Relaxed structures: I41/amd YSi2(001) on P-6m2 MoP(0001)

5 cells of YSi2(001) on 9 of MoP(0001), with [1-10] along [1-100]; the film is strained by +4.0% and +0.1% in the plane and −2.9% along its normal. The learned potential PET-MAD placed the film on the substrate, for up to three pairs of terminations. DFT then relaxed up to 6 Å on each side of the interface, with the rest of the substrate held and the rest of the film rigid, and the same atoms of each slab alone.

The interface (36 Mo, 36 P, 40 Si and 20 Y atoms), relaxed in r2SCAN+rVV10:
132
Lattice="0 5.5932 0 -14.5315 -2.7966 0 0 0 40.32" pbc="T T F"
P -11.302 -0.935 7.406
P -8.072 -0.935 7.406
P -12.916 1.862 7.406
P -9.687 1.862 7.406
P -6.458 1.862 7.406
P -3.228 1.862 7.406
P 0.001 1.862 7.406
P -4.843 4.659 7.406
P -1.614 4.659 7.406
Mo -12.917 -0.003 8.997
Mo -9.688 -0.003 8.997
Mo -6.459 -0.003 8.997
Mo -3.23 -0.003 8.997
Mo -11.303 2.793 8.997
Mo -8.073 2.793 8.997
Mo -4.844 2.793 8.997
Mo -1.615 2.793 8.997
Mo 0 5.59 8.997
P -11.302 -0.932 10.585
P -8.073 -0.932 10.585
P -4.844 -0.932 10.585
P -12.917 1.864 10.585
P -9.688 1.864 10.585
P -6.458 1.864 10.585
P -3.229 1.864 10.585
P 0 1.864 10.585
P -1.615 4.661 10.585
Mo -12.917 0 12.181
Mo -9.688 0 12.181
Mo -6.458 0 12.181
Mo -3.229 0 12.181
Mo 0 0 12.181
Mo -11.302 2.797 12.181
Mo -8.073 2.797 12.181
Mo -4.844 2.797 12.181
Mo -1.615 2.797 12.181
P -11.314 -0.936 13.766
P -8.079 -0.93 13.77
P -4.85 -0.926 13.765
P -12.911 1.865 13.772
P -9.677 1.863 13.767
P -6.454 1.862 13.769
P -3.229 1.862 13.755
P -0.005 1.862 13.769
P -1.609 4.668 13.766
Mo -6.476 0 15.346
Mo -3.232 -0.003 15.333
Mo -14.513 2.797 15.348
Mo -12.945 0.001 15.367
Mo -9.704 -0.012 15.352
Mo -11.29 2.788 15.357
Mo -8.047 2.801 15.362
Mo -4.841 2.802 15.354
Mo -1.619 2.802 15.351
P -3.231 1.841 16.934
P -11.377 -0.957 16.963
P -8.132 -0.926 16.998
P -4.868 -0.929 16.987
P -9.619 1.839 16.956
P -12.857 1.865 17.012
P -6.41 1.868 16.991
P -0.053 1.868 16.99
P -1.594 4.665 16.983
Mo -6.536 -0.013 18.449
Mo -3.227 -0.032 18.433
Mo -14.466 2.784 18.446
Mo -9.811 -0.062 18.503
Mo -11.171 2.742 18.519
Mo -7.936 2.835 18.532
Mo -1.661 2.794 18.541
Mo -13.069 0.031 18.551
Mo -4.809 2.799 18.553
Si -11.759 -1.212 20.199
Si -9.257 1.587 20.172
Si -3.239 1.585 20.187
Si -6.247 4.007 20.213
Si -0.231 4.011 20.213
Y -9.011 -1.321 21.382
Y -6.144 1.369 21.379
Y -0.338 1.37 21.365
Y -11.981 1.467 21.404
Y -3.238 4.224 21.392
Si -11.95 -1.352 22.526
Si -9.052 1.44 22.509
Si -3.241 1.414 22.526
Si -6.126 4.188 22.532
Si -0.346 4.195 22.539
Si -4.692 0.015 23.661
Si -10.497 0.051 23.672
Si -13.417 2.823 23.659
Si -7.601 2.814 23.676
Si -1.788 2.796 23.678
Y -13.402 0.02 24.829
Y -7.584 0.006 24.83
Y -1.791 0.018 24.833
Y -10.512 2.839 24.836
Y -4.696 2.812 24.838
Si -10.506 0.018 25.975
Si -4.693 0.018 25.975
Si -13.412 2.814 25.975
Si -7.599 2.814 25.975
Si -1.787 2.814 25.975
Si -9.045 -1.373 27.155
Si -11.952 1.423 27.155
Si -6.139 1.423 27.155
Si -0.327 1.423 27.155
Si -3.233 4.22 27.155
Y -11.955 -1.374 28.268
Y -9.048 1.423 28.268
Y -3.236 1.423 28.268
Y -6.142 4.22 28.268
Y -0.33 4.22 28.268
Si -9.045 -1.374 29.446
Si -11.951 1.423 29.446
Si -6.139 1.423 29.446
Si -0.326 1.423 29.446
Si -3.232 4.22 29.446
Si -13.41 0.029 30.65
Si -7.598 0.029 30.65
Si -1.785 0.029 30.65
Si -10.504 2.825 30.65
Si -4.691 2.825 30.65
Y -10.498 0.024 31.855
Y -4.686 0.024 31.855
Y -13.405 2.821 31.855
Y -7.592 2.821 31.855
Y -1.779 2.821 31.855
Si -13.408 0.021 32.928
Si -7.595 0.021 32.928
Si -1.783 0.021 32.928
Si -10.502 2.817 32.928
Si -4.689 2.817 32.928

The strained slab of I41/amd YSi2(001) alone (40 Si and 20 Y atoms), relaxed in r2SCAN+rVV10:
60
Lattice="0 5.5932 0 -14.5315 -2.7966 0 0 0 25.92" pbc="T T F"
Si -11.965 -1.379 6.649
Si -9.059 1.417 6.649
Si -3.246 1.417 6.649
Si -6.153 4.214 6.649
Si -0.34 4.214 6.649
Y -9.059 -1.379 7.752
Y -11.965 1.418 7.752
Y -6.153 1.418 7.752
Y -0.341 1.417 7.752
Y -3.246 4.215 7.752
Si -11.966 -1.378 8.912
Si -9.06 1.418 8.912
Si -3.248 1.419 8.912
Si -6.154 4.215 8.912
Si -0.341 4.215 8.912
Si -10.511 0.018 10.088
Si -4.698 0.018 10.088
Si -13.417 2.815 10.088
Si -7.604 2.815 10.088
Si -1.792 2.815 10.088
Y -13.418 0.018 11.271
Y -7.606 0.018 11.271
Y -1.793 0.018 11.271
Y -10.512 2.814 11.271
Y -4.699 2.814 11.271
Si -10.515 0.015 12.368
Si -4.702 0.015 12.368
Si -13.421 2.812 12.368
Si -7.609 2.812 12.368
Si -1.796 2.812 12.368
Si -9.055 -1.376 13.548
Si -11.961 1.421 13.548
Si -6.149 1.421 13.548
Si -0.336 1.421 13.548
Si -3.242 4.217 13.548
Y -11.964 -1.376 14.661
Y -9.058 1.42 14.661
Y -3.245 1.42 14.661
Y -6.152 4.217 14.661
Y -0.339 4.217 14.661
Si -9.055 -1.376 15.84
Si -11.961 1.42 15.84
Si -6.148 1.42 15.84
Si -0.336 1.42 15.84
Si -3.242 4.217 15.84
Si -13.42 0.026 17.043
Si -7.607 0.026 17.043
Si -1.795 0.026 17.043
Si -10.514 2.823 17.043
Si -4.701 2.823 17.043
Y -10.508 0.022 18.248
Y -4.695 0.022 18.248
Y -13.414 2.818 18.248
Y -7.602 2.818 18.248
Y -1.789 2.818 18.248
Si -13.417 0.018 19.321
Si -7.605 0.018 19.321
Si -1.792 0.018 19.321
Si -10.511 2.815 19.321
Si -4.699 2.815 19.321
